Relaxed point defects in Ti3NbC4 (Cmmm)

Each is one defect in a periodic cell, named by the atoms that it adds and removes. Nearby atoms may have rearranged, and its site needn't be the most stable one. Unless it was free, the lattice is the bulk crystal's, which may come from another functional.

One interstitial H atom (C8HNb2Ti6), relaxed in r2SCAN with the lattice free:
17
Lattice="-3.1123 -4.3811 -3.08 3.1123 -4.3811 -3.08 0 -0.0254 6.1958" pbc="T T T"
H -0.007 -7.233 -3.965
Ti 3.106 -4.381 -3.065
C -0.007 -6.581 -3.03
C -1.581 -4.401 -1.532
C 1.568 -4.401 -1.532
C -0.007 -6.612 0.023
Nb -0.007 -4.415 0.005
C -0.007 -2.191 0.008
C -1.588 -4.411 1.569
C 1.575 -4.411 1.569
Ti -1.553 -2.221 1.559
Ti 1.54 -2.221 1.559
Nb -0.007 -4.402 3.108
C -0.007 -2.203 3.109
Ti -0.007 -0.093 3.136
Ti -1.5 -2.198 4.632
Ti 1.487 -2.198 4.632
